Relaxed surfaces of MnNiO2 (R-3m)

Miller indices refer to the conventional cell with roughly a = 3.0 Å, c = 14.9 Å. A slab's termination, or an adsorbate's site, needn't be the most stable one. Unless it was free, the lattice is the bulk crystal's, which may come from another functional.

A (10-14) slab with OH added as an adsorbate (HMn8Ni8O17, net moment 1 μB), relaxed in r2SCAN+U with the first 8 atoms held:
34
Lattice="-6.1189 0 0 -3.0595 -6.066 0 0 0 20.803" pbc="T T F"
O -7.653 -4.503 5.914
O -4.593 -4.5 5.913
Mn -3.066 -0.007 5.921
Mn -0.007 -0.008 5.923
Ni -6.123 -3.017 6.002
Ni -3.064 -3.017 6
O -4.589 -1.558 5.968
O -1.53 -1.558 5.969
Mn -7.655 -4.561 8.069
Mn -4.591 -4.55 8.072
O -6.133 -2.964 8.057
O -3.054 -2.962 8.056
Ni -4.591 -1.503 8.073
Ni -1.535 -1.503 8.069
O -6.133 -0.06 8.105
O -3.05 -0.058 8.107
Ni -6.144 -6.055 10.223
Ni -3.067 -6.06 10.221
O -7.669 -4.577 10.217
O -4.583 -4.587 10.224
Mn -6.113 -3.001 10.223
Mn -3.069 -2.997 10.24
O -4.592 -1.446 10.179
O -1.535 -1.444 10.343
O -6.226 -5.97 12.265
O -3.173 -6.048 12.275
Ni -4.643 -4.612 12.287
Ni -7.615 -4.499 12.278
O -5.994 -3.112 12.326
O -2.884 -2.954 12.373
Mn -4.601 -1.487 12.418
Mn -1.526 -1.464 12.437
O -1.444 -1.375 14.254
H -1.912 -2.119 14.647

A (10-14) slab with O added as an adsorbate (Mn8Ni8O17, net moment 2 μB), relaxed in r2SCAN+U with the first 8 atoms held:
33
Lattice="-6.1189 0 0 -3.0595 -6.066 0 0 0 20.803" pbc="T T F"
O -7.653 -4.503 5.914
O -4.593 -4.5 5.913
Mn -3.066 -0.007 5.921
Mn -0.007 -0.008 5.923
Ni -6.123 -3.017 6.002
Ni -3.064 -3.017 6
O -4.589 -1.558 5.968
O -1.53 -1.558 5.969
Mn -7.652 -4.564 8.07
Mn -4.593 -4.551 8.072
O -6.133 -2.963 8.055
O -3.052 -2.963 8.055
Ni -4.592 -1.501 8.074
Ni -1.533 -1.502 8.069
O -6.135 -0.059 8.107
O -3.05 -0.059 8.107
Ni -6.127 -6.056 10.227
Ni -3.058 -6.056 10.227
O -7.652 -4.586 10.218
O -4.593 -4.583 10.222
Mn -6.117 -2.999 10.222
Mn -3.068 -2.999 10.222
O -4.592 -1.442 10.18
O -1.533 -1.443 10.353
O -6.11 -6 12.278
O -3.074 -6 12.278
Ni -7.652 -4.525 12.282
Ni -4.592 -4.55 12.283
O -6.14 -3.045 12.333
O -3.048 -3.046 12.332
Mn -4.592 -1.484 12.415
Mn -1.533 -1.474 12.454
O -1.534 -1.419 14.162

A (10-14) slab with O added as an adsorbate (Mn8Ni8O17, net moment 2 μB), relaxed in r2SCAN+U with the first 8 atoms held:
33
Lattice="-6.1189 0 0 -3.0595 -6.066 0 0 0 20.803" pbc="T T F"
O -7.653 -4.503 5.914
O -4.593 -4.5 5.913
Mn -3.066 -0.007 5.921
Mn -0.007 -0.008 5.923
Ni -6.123 -3.017 6.002
Ni -3.064 -3.017 6
O -4.589 -1.558 5.968
O -1.53 -1.558 5.969
Mn -7.653 -4.56 8.071
Mn -4.592 -4.553 8.071
O -6.126 -2.97 8.056
O -3.058 -2.968 8.053
Ni -4.597 -1.501 8.072
Ni -1.531 -1.501 8.079
O -6.126 -0.052 8.105
O -3.06 -0.052 8.107
Ni -3.067 -6.058 10.227
O -7.638 -4.593 10.24
O -4.577 -4.577 10.233
Mn -6.136 -2.991 10.225
Mn -3.061 -2.98 10.206
O -4.597 -1.446 10.2
Ni -3.056 -0.011 10.21
O -1.529 -1.443 10.262
O -3.05 -5.928 12.284
Ni -4.606 -4.598 12.28
Ni -7.657 -4.49 12.286
O -6.054 -3.169 12.34
O -2.938 -2.93 12.344
O -3.003 -0.039 12.281
Mn -4.776 -1.496 12.414
Mn -1.756 -1.45 12.618
O -1.451 -1.44 14.199

A (10-14) slab with O2H added as an adsorbate (HMn8Ni8O18, net moment 1 μB), relaxed in r2SCAN+U with the first 8 atoms held:
35
Lattice="-6.1189 0 0 -3.0595 -6.066 0 0 0 20.803" pbc="T T F"
O -7.653 -4.503 5.914
O -4.593 -4.5 5.913
Mn -3.066 -0.007 5.921
Mn -0.007 -0.008 5.923
Ni -6.123 -3.017 6.002
Ni -3.064 -3.017 6
O -4.589 -1.558 5.968
O -1.53 -1.558 5.969
O -6.123 -2.969 8.048
Mn -7.639 -4.566 8.063
Mn -4.606 -4.566 8.065
Ni -4.602 -1.497 8.074
Ni -1.522 -1.496 8.076
O -6.123 -0.051 8.096
O -3.062 -0.051 8.086
O -3.061 -2.969 8.16
O -4.539 -1.478 10.149
O -7.709 -4.534 10.178
O -4.548 -4.539 10.181
Mn -3.065 -2.983 10.185
O -1.577 -1.469 10.159
Ni -6.12 -0.003 10.236
Ni -3.066 -0.003 10.213
Mn -6.116 -2.958 10.258
O -3.057 -3.07 12.028
O -6.113 -5.925 12.224
Ni -7.633 -4.541 12.238
Ni -4.617 -4.519 12.243
O -3.073 -5.963 12.283
O -6.149 -3.051 12.337
Mn -1.545 -1.442 12.535
Mn -4.603 -1.446 12.668
O -3.891 -1.822 14.512
O -2.414 -1.793 14.502
H -2.243 -1.226 15.263

A (10-14) slab with O2H added as an adsorbate (HMn8Ni8O18, net moment 1 μB), relaxed in r2SCAN+U with the first 8 atoms held:
35
Lattice="-6.1189 0 0 -3.0595 -6.066 0 0 0 20.803" pbc="T T F"
O -7.653 -4.503 5.914
O -4.593 -4.5 5.913
Mn -3.066 -0.007 5.921
Mn -0.007 -0.008 5.923
Ni -6.123 -3.017 6.002
Ni -3.064 -3.017 6
O -4.589 -1.558 5.968
O -1.53 -1.558 5.969
Mn -7.655 -4.563 8.07
Mn -4.593 -4.554 8.071
O -6.134 -2.962 8.052
O -3.053 -2.962 8.059
Ni -4.591 -1.5 8.077
Ni -1.537 -1.502 8.064
O -6.135 -0.062 8.105
O -3.051 -0.059 8.11
Ni -6.137 -6.06 10.241
Ni -3.053 -6.053 10.225
O -7.656 -4.583 10.215
O -4.593 -4.59 10.219
Mn -6.112 -3.002 10.203
Mn -3.078 -2.995 10.241
O -4.593 -1.44 10.19
O -1.537 -1.441 10.351
O -6.108 -6.017 12.314
O -3.077 -5.975 12.276
Ni -7.652 -4.517 12.273
Ni -4.603 -4.55 12.274
O -6.141 -3.066 12.294
O -3.048 -3.035 12.36
Mn -1.482 -1.475 12.404
Mn -4.59 -1.498 12.486
O -1.315 -1.503 14.262
O -6.053 -1.396 14.626
H -5.996 -0.456 14.853

A (10-14) slab with O2H added as an adsorbate (HMn8Ni8O18, net moment 1 μB), relaxed in r2SCAN+U with the first 8 atoms held:
35
Lattice="-6.1189 0 0 -3.0595 -6.066 0 0 0 20.803" pbc="T T F"
O -7.653 -4.503 5.914
O -4.593 -4.5 5.913
Mn -3.066 -0.007 5.921
Mn -0.007 -0.008 5.923
Ni -6.123 -3.017 6.002
Ni -3.064 -3.017 6
O -4.589 -1.558 5.968
O -1.53 -1.558 5.969
Mn -7.652 -4.561 8.087
Mn -4.594 -4.558 8.074
O -6.123 -2.979 8.055
O -3.062 -2.98 8.053
Ni -4.592 -1.495 8.063
Ni -1.533 -1.495 8.077
O -6.123 -0.038 8.109
O -3.062 -0.038 8.109
O -4.593 -1.428 10.145
Mn -6.143 -2.986 10.204
Mn -3.041 -2.987 10.195
O -1.534 -1.45 10.191
Ni -3.058 -0.015 10.244
Ni -0.01 -0.017 10.24
O -7.651 -4.583 10.326
O -4.594 -4.625 10.266
Ni -4.581 -4.499 12.266
O -5.91 -2.944 12.306
O -3.266 -2.926 12.289
Mn -4.594 -1.488 12.334
O -6.016 -0.059 12.348
Ni -7.654 -4.547 12.408
O -3.185 -0.053 12.367
Mn -1.539 -1.542 12.736
O -7.778 -3.923 14.343
O -1.558 -2.463 14.537
H -7.057 -4.22 14.915

A (10-14) slab with O2H added as an adsorbate (HMn8Ni8O18, net moment 1 μB), relaxed in r2SCAN+U with the first 8 atoms held:
35
Lattice="-6.1189 0 0 -3.0595 -6.066 0 0 0 20.803" pbc="T T F"
O -7.653 -4.503 5.914
O -4.593 -4.5 5.913
Mn -3.066 -0.007 5.921
Mn -0.007 -0.008 5.923
Ni -6.123 -3.017 6.002
Ni -3.064 -3.017 6
O -4.589 -1.558 5.968
O -1.53 -1.558 5.969
O -6.121 -2.968 8.048
Mn -7.638 -4.57 8.076
Mn -4.608 -4.568 8.06
Ni -4.602 -1.493 8.071
Ni -1.524 -1.493 8.075
O -6.122 -0.049 8.095
O -3.065 -0.05 8.091
O -3.064 -2.974 8.153
O -4.541 -1.466 10.147
O -1.582 -1.471 10.145
Ni -6.116 -6.06 10.239
Ni -3.075 -6.06 10.235
O -4.557 -4.552 10.177
O -7.703 -4.54 10.215
Mn -6.146 -2.976 10.245
Mn -3.058 -2.989 10.171
O -3.098 -3.034 12.006
Ni -4.606 -4.541 12.234
O -6.141 -5.956 12.296
O -3.083 -5.976 12.279
O -6.017 -3.019 12.305
Ni -7.66 -4.454 12.377
Mn -4.583 -1.42 12.393
Mn -1.503 -1.467 12.693
O -7.989 -3.832 14.327
O -1.998 -2.363 14.442
H -7.253 -3.989 14.933

A (10-14) slab with O2H added as an adsorbate (HMn8Ni8O18, net moment 1 μB), relaxed in r2SCAN+U with the first 8 atoms held:
35
Lattice="-6.1189 0 0 -3.0595 -6.066 0 0 0 20.803" pbc="T T F"
O -7.653 -4.503 5.914
O -4.593 -4.5 5.913
Mn -3.066 -0.007 5.921
Mn -0.007 -0.008 5.923
Ni -6.123 -3.017 6.002
Ni -3.064 -3.017 6
O -4.589 -1.558 5.968
O -1.53 -1.558 5.969
Mn -7.65 -4.556 8.064
Mn -4.595 -4.547 8.083
O -6.13 -2.964 8.057
O -3.053 -2.968 8.058
Ni -4.593 -1.507 8.069
Ni -1.534 -1.509 8.069
O -6.138 -0.057 8.104
O -3.051 -0.057 8.105
Ni -9.155 -6.053 10.2
Ni -6.12 -6.058 10.21
O -7.627 -4.567 10.211
Mn -3.081 -3.012 10.244
O -4.592 -1.458 10.166
O -4.598 -4.577 10.265
Mn -6.111 -3.006 10.254
O -1.54 -1.452 10.327
O -9.023 -5.967 12.206
Ni -7.694 -4.466 12.267
O -2.962 -0.027 12.252
Ni -4.491 -4.686 12.391
O -3.18 -3.092 12.377
O -6.359 -2.902 12.396
Mn -4.62 -1.516 12.398
Mn -1.562 -1.417 12.41
O -1.368 -0.999 14.255
O -4.466 -5.622 14.428
H -5.346 -5.513 14.818

A (10-14) slab with OH added as an adsorbate (HMn8Ni8O17, net moment 1 μB), relaxed in r2SCAN+U with the first 8 atoms held:
34
Lattice="-6.1189 0 0 -3.0595 -6.066 0 0 0 20.803" pbc="T T F"
O -7.653 -4.503 5.914
O -4.593 -4.5 5.913
Mn -3.066 -0.007 5.921
Mn -0.007 -0.008 5.923
Ni -6.123 -3.017 6.002
Ni -3.064 -3.017 6
O -4.589 -1.558 5.968
O -1.53 -1.558 5.969
Mn -4.592 -4.551 8.065
Mn -7.653 -4.547 8.095
O -6.122 -2.981 8.059
O -3.062 -2.981 8.06
Ni -4.593 -1.507 8.077
Ni -1.534 -1.51 8.055
O -6.114 -0.037 8.11
O -3.07 -0.036 8.102
O -1.535 -1.482 10.124
O -4.587 -4.561 10.248
Mn -6.108 -2.99 10.247
O -4.594 -1.454 10.196
Ni -6.114 -0.02 10.208
Ni -3.072 -0.016 10.191
Mn -3.075 -2.995 10.255
O -7.648 -4.579 10.367
O -2.851 -0.089 12.209
O -0.256 -0.129 12.247
Ni -4.568 -4.602 12.262
Mn -1.555 -1.534 12.305
O -2.979 -2.952 12.442
O -6.22 -2.918 12.427
Ni -7.574 -4.523 12.488
Mn -4.599 -1.305 12.728
O -7.57 -5.68 14.103
H -8.327 -5.546 14.679

A (10-14) slab with O added as an adsorbate (Mn8Ni8O17, net moment 2 μB), relaxed in r2SCAN+U with the first 8 atoms held:
33
Lattice="-6.1189 0 0 -3.0595 -6.066 0 0 0 20.803" pbc="T T F"
O -7.653 -4.503 5.914
O -4.593 -4.5 5.913
Mn -3.066 -0.007 5.921
Mn -0.007 -0.008 5.923
Ni -6.123 -3.017 6.002
Ni -3.064 -3.017 6
O -4.589 -1.558 5.968
O -1.53 -1.558 5.969
O -3.062 -2.979 8.046
Mn -7.658 -4.583 8.082
Mn -4.577 -4.58 8.059
Ni -4.583 -1.501 8.066
Ni -1.54 -1.501 8.077
O -6.116 -0.058 8.096
O -3.061 -0.059 8.098
O -6.119 -2.983 8.15
O -4.656 -1.496 10.138
O -1.508 -1.477 10.146
O -4.592 -4.587 10.18
O -7.56 -4.545 10.228
Mn -6.113 -2.996 10.177
Mn -3.033 -3.006 10.213
Ni -0.016 -0.017 10.25
Ni -3.031 -0.007 10.25
O -6.042 -3.032 12.017
Ni -4.573 -4.58 12.241
O -3.191 -3.042 12.236
O -6.078 -6.005 12.315
O -3.065 -6.012 12.316
Mn -4.571 -1.4 12.362
Ni -7.656 -4.442 12.451
Mn -1.541 -1.571 12.733
O -7.74 -3.26 14.018

A (10-14) slab with O added as an adsorbate (Mn8Ni8O17, net moment 4.1 μB), relaxed in r2SCAN+U with the first 8 atoms held:
33
Lattice="-6.1189 0 0 -3.0595 -6.066 0 0 0 20.803" pbc="T T F"
O -7.653 -4.503 5.914
O -4.593 -4.5 5.913
Mn -3.066 -0.007 5.921
Mn -0.007 -0.008 5.923
Ni -6.123 -3.017 6.002
Ni -3.064 -3.017 6
O -4.589 -1.558 5.968
O -1.53 -1.558 5.969
Mn -7.652 -4.555 8.088
Mn -4.593 -4.554 8.07
O -6.13 -2.98 8.051
O -3.055 -2.98 8.051
Ni -4.592 -1.499 8.067
Ni -1.533 -1.502 8.067
O -6.114 -0.036 8.099
O -3.071 -0.036 8.098
O -4.593 -4.585 10.243
Mn -6.119 -2.997 10.222
Mn -3.067 -2.997 10.22
O -1.532 -1.454 10.162
O -4.593 -1.433 10.164
Ni -3.056 0 10.217
Ni -0.01 0 10.219
O -7.652 -4.578 10.287
Ni -4.592 -4.537 12.305
O -6.058 -2.955 12.347
O -3.126 -2.953 12.344
O -3.013 -0.015 12.283
O -0.054 -0.015 12.288
Ni -7.651 -4.551 12.429
Mn -1.534 -1.534 12.402
Mn -4.592 -1.432 12.406
O -7.647 -4.573 14.234

A (10-14) slab with O added as an adsorbate (Mn8Ni8O17), relaxed in r2SCAN+U with the first 8 atoms held:
33
Lattice="-6.1189 0 0 -3.0595 -6.066 0 0 0 20.803" pbc="T T F"
O -7.653 -4.503 5.914
O -4.593 -4.5 5.913
Mn -3.066 -0.007 5.921
Mn -0.007 -0.008 5.923
Ni -6.123 -3.017 6.002
Ni -3.064 -3.017 6
O -4.589 -1.558 5.968
O -1.53 -1.558 5.969
Mn -4.593 -4.552 8.068
Mn -7.652 -4.545 8.094
O -6.12 -2.979 8.058
O -3.065 -2.979 8.057
Ni -4.592 -1.504 8.079
Ni -1.533 -1.506 8.058
O -6.115 -0.036 8.108
O -3.07 -0.036 8.107
O -1.533 -1.475 10.124
Mn -6.108 -2.993 10.243
Mn -3.076 -2.995 10.243
O -4.592 -1.448 10.202
Ni -6.115 -0.017 10.209
Ni -3.071 -0.018 10.208
O -7.651 -4.581 10.349
O -4.593 -4.57 10.253
O -2.823 -0.121 12.248
O -0.246 -0.122 12.247
Ni -4.593 -4.61 12.275
Mn -1.534 -1.552 12.319
O -6.204 -2.956 12.41
O -2.98 -2.957 12.412
Ni -7.649 -4.504 12.459
Mn -4.593 -1.33 12.678
O -7.649 -5.687 13.996

A (10-14) slab with O added as an adsorbate (Mn8Ni8O17), relaxed in r2SCAN+U with the first 8 atoms held:
33
Lattice="-6.1189 0 0 -3.0595 -6.066 0 0 0 20.803" pbc="T T F"
O -7.653 -4.503 5.914
O -4.593 -4.5 5.913
Mn -3.066 -0.007 5.921
Mn -0.007 -0.008 5.923
Ni -6.123 -3.017 6.002
Ni -3.064 -3.017 6
O -4.589 -1.558 5.968
O -1.53 -1.558 5.969
Mn -7.653 -4.562 8.092
Mn -4.593 -4.557 8.071
O -6.123 -2.98 8.056
O -3.062 -2.98 8.056
Ni -4.592 -1.492 8.06
Ni -1.533 -1.497 8.077
O -6.126 -0.037 8.108
O -3.06 -0.036 8.107
O -4.593 -1.42 10.128
Mn -6.138 -2.991 10.2
Mn -3.047 -2.991 10.2
O -1.533 -1.459 10.189
Ni -3.051 -0.013 10.241
Ni -0.015 -0.013 10.242
O -7.652 -4.586 10.337
O -4.593 -4.613 10.267
Ni -4.591 -4.509 12.279
O -5.869 -2.875 12.279
O -3.319 -2.873 12.28
Mn -4.593 -1.441 12.31
O -6.047 -0.045 12.357
O -3.141 -0.047 12.357
Ni -7.65 -4.605 12.459
Mn -1.533 -1.676 12.705
O -7.654 -3.403 13.968

A (10-14) slab with O added as an adsorbate (Mn8Ni8O17, net moment 2 μB), relaxed in r2SCAN+U with the first 8 atoms held:
33
Lattice="-6.1189 0 0 -3.0595 -6.066 0 0 0 20.803" pbc="T T F"
O -7.653 -4.503 5.914
O -4.593 -4.5 5.913
Mn -3.066 -0.007 5.921
Mn -0.007 -0.008 5.923
Ni -6.123 -3.017 6.002
Ni -3.064 -3.017 6
O -4.589 -1.558 5.968
O -1.53 -1.558 5.969
O -6.123 -2.981 8.049
Mn -7.655 -4.565 8.094
Mn -4.591 -4.558 8.072
O -3.062 -2.98 8.056
Ni -4.592 -1.491 8.061
Ni -1.534 -1.496 8.078
O -6.126 -0.037 8.11
O -3.059 -0.036 8.109
O -4.6 -1.414 10.131
Mn -6.143 -2.997 10.176
Mn -3.042 -2.993 10.206
O -1.534 -1.456 10.194
Ni -3.049 -0.02 10.243
O -7.648 -4.594 10.347
O -4.587 -4.615 10.27
Ni -0.015 -0.01 10.252
Ni -4.539 -4.506 12.28
O -5.896 -2.913 12.26
O -3.357 -2.828 12.292
Mn -4.629 -1.438 12.303
O -3.136 -0.076 12.359
O -6.055 -0.018 12.388
Ni -7.539 -4.587 12.479
Mn -1.575 -1.692 12.731
O -7.529 -3.343 13.928

A (10-14) slab with O2H added as an adsorbate (HMn8Ni8O18, net moment 1 μB), relaxed in r2SCAN+U with the first 8 atoms held:
35
Lattice="-6.1189 0 0 -3.0595 -6.066 0 0 0 20.803" pbc="T T F"
O -7.653 -4.503 5.914
O -4.593 -4.5 5.913
Mn -3.066 -0.007 5.921
Mn -0.007 -0.008 5.923
Ni -6.123 -3.017 6.002
Ni -3.064 -3.017 6
O -4.589 -1.558 5.968
O -1.53 -1.558 5.969
O -3.067 -2.968 8.047
Mn -7.669 -4.57 8.078
Mn -4.58 -4.567 8.062
Ni -4.584 -1.492 8.07
Ni -1.546 -1.494 8.075
O -6.125 -0.049 8.094
O -3.064 -0.048 8.095
O -6.123 -2.974 8.161
O -4.648 -1.467 10.136
O -1.49 -1.476 10.149
Ni -6.117 -6.051 10.229
Ni -3.072 -6.056 10.238
O -7.603 -4.536 10.217
O -4.636 -4.544 10.187
Mn -6.131 -2.985 10.178
Mn -3.044 -2.998 10.244
O -6.096 -3.006 12.017
O -6.085 -5.996 12.268
O -3.078 -5.994 12.29
Ni -4.59 -4.54 12.262
O -3.177 -3.002 12.309
Ni -7.662 -4.476 12.45
Mn -4.581 -1.401 12.363
Mn -1.557 -1.488 12.58
O -7.348 -4.058 14.313
O -7.348 -2.584 14.467
H -1.866 -2.491 15.184

A (10-14) slab with O2H added as an adsorbate (HMn8Ni8O18, net moment 1 μB), relaxed in r2SCAN+U with the first 8 atoms held:
35
Lattice="-6.1189 0 0 -3.0595 -6.066 0 0 0 20.803" pbc="T T F"
O -7.653 -4.503 5.914
O -4.593 -4.5 5.913
Mn -3.066 -0.007 5.921
Mn -0.007 -0.008 5.923
Ni -6.123 -3.017 6.002
Ni -3.064 -3.017 6
O -4.589 -1.558 5.968
O -1.53 -1.558 5.969
Mn -7.647 -4.561 8.076
Mn -4.602 -4.561 8.064
O -6.122 -2.97 8.051
O -3.063 -2.973 8.131
Ni -4.597 -1.498 8.07
Ni -1.527 -1.498 8.072
O -6.121 -0.048 8.099
O -3.064 -0.046 8.094
Ni -6.122 -6.054 10.214
Ni -3.07 -6.045 10.22
O -4.587 -4.564 10.209
O -7.705 -4.54 10.24
Mn -6.138 -3.006 10.231
Mn -3.072 -3 10.215
O -4.547 -1.47 10.156
O -1.548 -1.455 10.153
O -3.07 -3.027 12.181
O -6.104 -6.018 12.259
O -3.108 -5.997 12.269
Ni -4.622 -4.541 12.286
O -6.064 -2.99 12.31
Ni -7.642 -4.535 12.423
Mn -1.516 -1.481 12.379
Mn -4.608 -1.418 12.378
O -7.72 -4.437 14.367
O -6.398 -4.498 14.87
H -6.481 -4.027 15.711

A (10-14) slab with O2H added as an adsorbate (HMn8Ni8O18, net moment 1 μB), relaxed in r2SCAN+U with the first 8 atoms held:
35
Lattice="-6.1189 0 0 -3.0595 -6.066 0 0 0 20.803" pbc="T T F"
O -7.653 -4.503 5.914
O -4.593 -4.5 5.913
Mn -3.066 -0.007 5.921
Mn -0.007 -0.008 5.923
Ni -6.123 -3.017 6.002
Ni -3.064 -3.017 6
O -4.589 -1.558 5.968
O -1.53 -1.558 5.969
O -6.121 -2.974 8.042
Mn -7.65 -4.558 8.074
Mn -4.597 -4.56 8.071
Ni -4.592 -1.507 8.067
Ni -1.517 -1.5 8.072
O -6.109 -0.049 8.105
O -3.068 -0.044 8.082
O -3.061 -2.971 8.162
O -4.451 -1.558 10.14
O -1.496 -1.431 10.128
Ni -3.107 -6.007 10.243
O -4.634 -4.574 10.212
O -7.837 -4.441 10.232
Mn -6.141 -3.012 10.222
Mn -3.084 -3.008 10.25
Ni -3.03 -0.021 10.169
O -6.136 -6.055 12.135
O -3.095 -3.006 12.165
O -3.107 -5.973 12.284
O -6.106 -2.925 12.269
Ni -4.721 -4.545 12.394
Mn -1.525 -1.453 12.379
Mn -4.627 -1.4 12.399
Ni -7.593 -4.543 12.47
O -7.052 -4.678 14.335
O -5.565 -4.727 14.352
H -5.388 -4.015 14.98

A (10-14) slab with O2H added as an adsorbate (HMn8Ni8O18, net moment 1 μB), relaxed in r2SCAN+U with the first 8 atoms held:
35
Lattice="-6.1189 0 0 -3.0595 -6.066 0 0 0 20.803" pbc="T T F"
O -7.653 -4.503 5.914
O -4.593 -4.5 5.913
Mn -3.066 -0.007 5.921
Mn -0.007 -0.008 5.923
Ni -6.123 -3.017 6.002
Ni -3.064 -3.017 6
O -4.589 -1.558 5.968
O -1.53 -1.558 5.969
Mn -7.657 -4.554 8.086
Mn -4.585 -4.552 8.081
O -6.124 -2.985 8.052
O -3.06 -2.98 8.062
Ni -4.589 -1.501 8.062
Ni -1.534 -1.505 8.073
O -6.123 -0.037 8.115
O -3.057 -0.031 8.098
O -4.588 -1.443 10.127
Ni -3.059 -6.065 10.244
Mn -6.121 -3.012 10.195
O -1.533 -1.467 10.176
Ni -3.057 -0.009 10.186
O -7.663 -4.573 10.347
O -4.581 -4.598 10.33
Mn -3.063 -3.028 10.266
O -3.125 -0.104 12.213
O -5.954 -2.803 12.302
Mn -4.585 -1.446 12.332
O -6.028 -0.074 12.332
Ni -7.539 -4.653 12.445
Ni -4.699 -4.473 12.422
O -3.236 -2.88 12.423
Mn -1.52 -1.515 12.398
O -7.046 -4.558 14.269
O -5.562 -4.649 14.339
H -5.379 -3.867 14.876

A (10-14) slab with O2H added as an adsorbate (HMn8Ni8O18, net moment 1 μB), relaxed in r2SCAN+U with the first 8 atoms held:
35
Lattice="-6.1189 0 0 -3.0595 -6.066 0 0 0 20.803" pbc="T T F"
O -7.653 -4.503 5.914
O -4.593 -4.5 5.913
Mn -3.066 -0.007 5.921
Mn -0.007 -0.008 5.923
Ni -6.123 -3.017 6.002
Ni -3.064 -3.017 6
O -4.589 -1.558 5.968
O -1.53 -1.558 5.969
O -3.064 -2.965 8.047
Mn -7.671 -4.566 8.072
Mn -4.57 -4.563 8.071
Ni -4.581 -1.499 8.07
Ni -1.545 -1.499 8.073
O -6.122 -0.053 8.099
O -3.062 -0.047 8.088
O -6.121 -2.978 8.152
O -4.658 -1.488 10.143
O -1.497 -1.475 10.145
Ni -6.115 -6.046 10.185
Ni -3.07 -6.049 10.248
O -7.6 -4.524 10.208
O -4.605 -4.545 10.214
Mn -6.117 -2.996 10.166
Mn -3.05 -3.022 10.291
O -6.113 -2.979 12.017
O -6.111 -6.035 12.174
O -3.079 -6.013 12.312
Ni -4.644 -4.542 12.388
O -3.102 -2.992 12.386
Mn -1.559 -1.47 12.421
Mn -4.575 -1.418 12.37
Ni -7.595 -4.531 12.463
O -5.51 -4.557 14.313
O -6.962 -4.227 14.289
H -5.204 -3.929 14.979

A (10-14) slab with O2H added as an adsorbate (HMn8Ni8O18, net moment 1 μB), relaxed in r2SCAN+U with the first 8 atoms held:
35
Lattice="-6.1189 0 0 -3.0595 -6.066 0 0 0 20.803" pbc="T T F"
O -7.653 -4.503 5.914
O -4.593 -4.5 5.913
Mn -3.066 -0.007 5.921
Mn -0.007 -0.008 5.923
Ni -6.123 -3.017 6.002
Ni -3.064 -3.017 6
O -4.589 -1.558 5.968
O -1.53 -1.558 5.969
Mn -4.595 -4.551 8.07
Mn -7.653 -4.549 8.091
O -6.122 -2.979 8.059
O -3.063 -2.979 8.057
Ni -4.593 -1.502 8.078
Ni -1.534 -1.504 8.059
O -6.117 -0.036 8.102
O -3.07 -0.036 8.109
O -1.533 -1.462 10.128
Mn -6.12 -3.006 10.242
Mn -3.074 -2.996 10.234
O -4.592 -1.444 10.19
Ni -6.119 -0.015 10.202
Ni -3.065 -0.012 10.221
O -4.594 -4.572 10.262
O -7.657 -4.595 10.354
Ni -4.595 -4.609 12.294
Mn -1.527 -1.535 12.322
O -2.837 -0.099 12.287
O -0.166 -0.079 12.251
Ni -7.711 -4.573 12.422
O -6.219 -2.943 12.382
O -3.011 -2.875 12.379
Mn -4.594 -1.426 12.575
O -7.813 -4.852 14.268
O -4.656 -0.238 14.506
H -3.83 -0.267 15.005

A (10-14) slab with O2H added as an adsorbate (HMn8Ni8O18, net moment 1 μB), relaxed in r2SCAN+U with the first 8 atoms held:
35
Lattice="-6.1189 0 0 -3.0595 -6.066 0 0 0 20.803" pbc="T T F"
O -7.653 -4.503 5.914
O -4.593 -4.5 5.913
Mn -3.066 -0.007 5.921
Mn -0.007 -0.008 5.923
Ni -6.123 -3.017 6.002
Ni -3.064 -3.017 6
O -4.589 -1.558 5.968
O -1.53 -1.558 5.969
O -3.063 -2.971 8.046
Mn -7.662 -4.554 8.077
Mn -4.58 -4.559 8.062
Ni -4.59 -1.509 8.07
Ni -1.548 -1.502 8.07
O -6.116 -0.048 8.091
O -3.076 -0.048 8.097
O -6.121 -2.972 8.157
O -4.727 -1.555 10.147
O -1.562 -1.441 10.13
Ni -6.095 -6.028 10.204
O -4.541 -4.578 10.183
O -7.481 -4.429 10.231
Mn -6.099 -2.991 10.233
Ni -0.023 -0.026 10.198
Mn -3.051 -2.996 10.272
O -6.075 -3.017 12.146
O -6.047 -5.994 12.2
O -3.098 -6.02 12.188
Ni -4.547 -4.547 12.254
O -3.087 -2.996 12.363
Mn -1.542 -1.479 12.356
Ni -7.649 -4.605 12.465
Mn -4.562 -1.402 12.611
O -7.712 -4.922 14.368
O -4.673 -0.328 14.545
H -3.97 -0.428 15.197

A (10-14) slab with O2H added as an adsorbate (HMn8Ni8O18, net moment 1 μB), relaxed in r2SCAN+U with the first 8 atoms held:
35
Lattice="-6.1189 0 0 -3.0595 -6.066 0 0 0 20.803" pbc="T T F"
O -7.653 -4.503 5.914
O -4.593 -4.5 5.913
Mn -3.066 -0.007 5.921
Mn -0.007 -0.008 5.923
Ni -6.123 -3.017 6.002
Ni -3.064 -3.017 6
O -4.589 -1.558 5.968
O -1.53 -1.558 5.969
O -6.122 -2.983 8.05
Mn -7.659 -4.555 8.085
Mn -4.587 -4.552 8.082
O -3.063 -2.979 8.062
Ni -4.59 -1.501 8.061
Ni -1.535 -1.503 8.074
O -6.129 -0.038 8.116
O -3.057 -0.032 8.1
O -4.589 -1.446 10.127
Ni -9.174 -6.063 10.244
Mn -6.129 -3.016 10.188
O -1.533 -1.462 10.183
Ni -3.062 -0.008 10.191
O -7.661 -4.57 10.33
O -4.584 -4.603 10.34
Mn -3.063 -3.031 10.261
O -3.137 -0.127 12.224
O -5.976 -2.805 12.293
Mn -4.586 -1.468 12.327
O -5.984 -0.065 12.339
Ni -4.72 -4.465 12.426
O -3.255 -2.899 12.42
Mn -1.529 -1.503 12.4
Ni -7.581 -4.658 12.48
O -5.533 -4.662 14.334
O -7.011 -4.49 14.316
H -5.297 -3.947 14.938
